Relaxed structures from a DFT study of Si vacancy in Hf2Si (I4/mcm)

They can include metastable forms and reference structures, such as a clean host or a free molecule. Learned potentials proposed many of the starting structures, and made any amorphous part.

A periodic cell (Hf64Si31), relaxed in r2SCAN:
95
Lattice="0 13.1143 0 -13.1143 0 0 -6.5571 6.5571 10.3427" pbc="T T T"
Hf -12.084 2.25 0.001
Hf -1.031 4.303 0.001
Hf -10.86 5.527 0.001
Hf -4.308 5.527 0.001
Hf -8.807 7.587 0.001
Hf -2.255 7.588 0.001
Hf -12.084 8.812 0.001
Hf -1.03 10.865 0.001
Si -9.824 3.267 1.292
Si -3.291 3.267 1.292
Si -13.115 6.557 1.292
Si -6.557 6.557 1.292
Si -9.824 9.848 1.291
Si -3.291 9.848 1.292
Si -13.115 13.114 1.292
Hf -7.583 2.223 2.605
Hf -14.145 2.25 2.582
Hf -12.084 4.303 2.582
Hf -5.542 4.289 2.584
Hf -8.807 5.527 2.582
Hf -2.255 5.527 2.582
Hf -10.86 7.588 2.582
Hf -4.308 7.587 2.582
Hf -14.145 8.812 2.582
Hf -7.573 8.826 2.584
Hf -12.084 10.865 2.582
Hf -5.532 10.892 2.605
Hf -8.78 12.089 2.605
Hf -2.268 12.099 2.584
Hf -10.846 14.13 2.584
Hf -4.335 14.14 2.605
Si -9.832 3.275 3.873
Si -3.283 3.275 3.873
Si -13.115 6.557 3.867
Si -6.557 6.557 3.874
Si -9.832 9.84 3.873
Si -3.283 9.84 3.873
Si -13.115 13.115 3.874
Si -6.557 13.115 3.912
Hf -14.141 4.306 5.158
Hf -7.587 4.305 5.165
Hf -10.863 5.531 5.158
Hf -4.308 5.528 5.167
Hf -15.367 7.583 5.158
Hf -8.807 7.587 5.167
Hf -12.088 8.809 5.158
Hf -5.528 8.81 5.165
Hf -14.144 10.865 5.167
Hf -7.585 10.86 5.179
Hf -10.862 12.085 5.165
Hf -4.303 12.088 5.179
Hf -15.367 14.144 5.165
Hf -8.812 14.142 5.179
Hf -12.085 15.364 5.167
Hf -5.53 15.369 5.179
Si -13.115 6.557 6.472
Si -6.557 6.557 6.463
Si -16.394 9.835 6.463
Si -9.837 9.837 6.463
Si -13.115 13.114 6.463
Si -6.557 13.115 6.453
Si -16.392 16.392 6.463
Si -9.835 16.394 6.463
Hf -15.369 5.53 7.746
Hf -10.86 7.585 7.746
Hf -14.142 8.812 7.746
Hf -12.087 17.417 7.746
Hf -8.81 5.528 7.761
Hf -17.419 7.587 7.761
Hf -7.587 8.807 7.759
Hf -12.085 10.862 7.761
Hf -5.531 10.863 7.768
Hf -15.364 12.085 7.759
Hf -8.809 12.088 7.768
Hf -17.42 14.141 7.768
Hf -10.865 14.144 7.759
Hf -14.144 15.367 7.761
Hf -7.583 15.367 7.768
Hf -5.528 17.422 7.759
Si -13.115 6.557 9.013
Si -6.557 6.557 9.051
Si -16.389 9.832 9.052
Si -9.84 9.832 9.052
Si -13.115 13.115 9.051
Si -6.557 13.114 9.059
Si -16.389 16.397 9.052
Si -9.84 16.398 9.052
Hf -15.337 7.583 10.321
Hf -8.826 7.573 10.341
Hf -12.089 8.78 10.321
Hf -14.13 10.846 10.342
Hf -12.099 15.383 10.342
Hf -14.14 17.449 10.321
Hf -10.892 18.646 10.321
Hf -17.403 18.657 10.341
